Relaxed crystal structures

Li3NbS4 (Pm-3m), relaxed in r2SCAN:
{"group": "Pm-3m", "cell": {"a": 4.995}, "sites": [["Li", "3c", 0, 0.5, 0.5], ["Nb", "1a", 0, 0, 0], ["S", "3d", 0.5, 0, 0], ["S", "1b", 0.5, 0.5, 0.5]]}

Sr3PbS4 (Pm-3m), relaxed in r2SCAN:
{"group": "Pm-3m", "cell": {"a": 6.025}, "sites": [["Sr", "3c", 0, 0.5, 0.5], ["Pb", "1a", 0, 0, 0], ["S", "3d", 0.5, 0, 0], ["S", "1b", 0.5, 0.5, 0.5]]}

Ga3AlS4 (P21/m), relaxed in r2SCAN:
{"group": "P2_1/m", "cell": {"a": 6.219, "b": 3.591, "c": 16.181, "beta": 89.98}, "sites": [["Al", "2e", 0.5847, 0.25, 0.1682], ["Ga", "2e", 0.5815, 0.25, 0.3227], ["Ga", "2e", 0.0816, 0.75, 0.1782], ["Ga", "2e", 0.0854, 0.75, 0.3295], ["S", "2e", 0.415, 0.75, 0.1081], ["S", "2e", 0.919, 0.25, 0.1088], ["S", "2e", 0.4193, 0.75, 0.3924], ["S", "2e", 0.9143, 0.25, 0.3923]]}

Ba3PbS4 (I4/mmm), relaxed in r2SCAN:
{"group": "I4/mmm", "cell": {"a": 6.322, "c": 12.617}, "sites": [["Pb", "2a", 0, 0, 0], ["Ba", "2b", 0, 0, 0.5], ["Ba", "4d", 0, 0.5, 0.25], ["S", "4c", 0, 0.5, 0], ["S", "4e", 0, 0, 0.243]]}

Zn3BeS4 (Pmm2), relaxed in r2SCAN:
{"group": "Pmm2", "cell": {"a": 3.71, "b": 7.436, "c": 5.272}, "sites": [["Be", "1a", 0, 0, 0], ["Zn", "1b", 0, 0.5, 1.0055], ["Zn", "2h", 0.5, 0.238, 0.5043], ["S", "1c", 0.5, 0, 0.2183], ["S", "1d", 0.5, 0.5, 0.2672], ["S", "2g", 0, 0.2332, 0.7692]]}

Zn3BeS4 (Pm), relaxed in r2SCAN:
{"group": "Pm", "cell": {"a": 6.446, "b": 3.707, "c": 6.103, "beta": 89.98}, "sites": [["Be", "1a", 0, 0, 0], ["Zn", "1b", 0.4997, 0.5, 0.0003], ["Zn", "1a", 0.324, 0, 0.5016], ["Zn", "1b", 0.839, 0.5, 0.503], ["S", "1a", -0.0031, 0, 0.3481], ["S", "1b", 0.5007, 0.5, 0.3806], ["S", "1a", 0.3104, 0, 0.8818], ["S", "1b", 0.8502, 0.5, 0.8861]]}
